Crystal record: Zn2CrSe4 (P-42m)

This crystal was derived from Cu2CrSe4 (P-42m; itself a constructed crystal) by replacing Cu by Zn.

Structure relaxed by rev-vdW-DF2 in the program VASP. Relaxed separately: r2SCAN+rVV10 (VASP).

Computing times, on virtual CPUs of a shared Intel Xeon server
Method | k-points | One run
rev-vdW-DF2 (VASP) | 7×7×7 | not given
r2SCAN+rVV10 (VASP) | 7×7×7 | not given
M06-SX (VASP) | 4×4×4 | not given
HSE06 (VASP) | 6×6×6 | not given
PBEsol+DMFT (w2dynamics) | 6×6×6 | 5.8 min on 8 CPUs
One run is the wall time to compute the 7-atom cell from scratch, at fixed geometry with those k-points, plus any analysis of its bands, orbitals and charges, which differs between methods. HSE06 (VASP) takes its exact exchange from every second k-point along each axis. DMFT's k-points and times are for primitive cells, which can have fewer atoms, and one run covers its bands and all the iterations of its loop.

The density of states is a broadened average over interpolated bands, and can be 20% or more from the value at the Fermi level itself. The spins were started parallel, and another order may lie lower.

The crystal is tetragonal (P-42m). Its primitive cell in fractional coordinates:
a, b, c = 5.733, 5.733, 5.464 Å; α, β, γ = 90°, 90°, 90°
Cr 0 0 0
Zn 0.5 0 0
Zn 0 0.5 0
Se 0.2297 0.2297 0.2597
Se 0.2297 0.7703 0.7403
Se 0.7703 0.7703 0.2597
Se 0.7703 0.2297 0.7403

Property | Method and value
Formation energy (eV/atom) | rev-vdW-DF2 gives −0.365, r2SCAN+rVV10 gives −0.518
Spin moment per atom (μB) | rev-vdW-DF2 gives 0.29, r2SCAN+rVV10 gives 0.29
Volume per atom (Å³) | rev-vdW-DF2 gives 25.65, r2SCAN+rVV10 gives 25.91
Density of states at E_F (states/eV per atom) | rev-vdW-DF2 gives 0.34

It has no band gap in rev-vdW-DF2, and the states at the Fermi level are mainly Cr d and Se p. Dynamical mean-field theory (PBEsol+DMFT in w2dynamics; U = 4.5 eV and J = 0.7 eV on Cr d; a static U of 3 eV on Se p) describes the paramagnet at 600 K. Such results depend on U and J, and some true Mott insulators stay metals. The paramagnet is a bad metal, in which d electrons of Cr scatter too strongly to form quasiparticles, so it has no mass enhancement. It has unscreened d moments of up to 2.2 μB.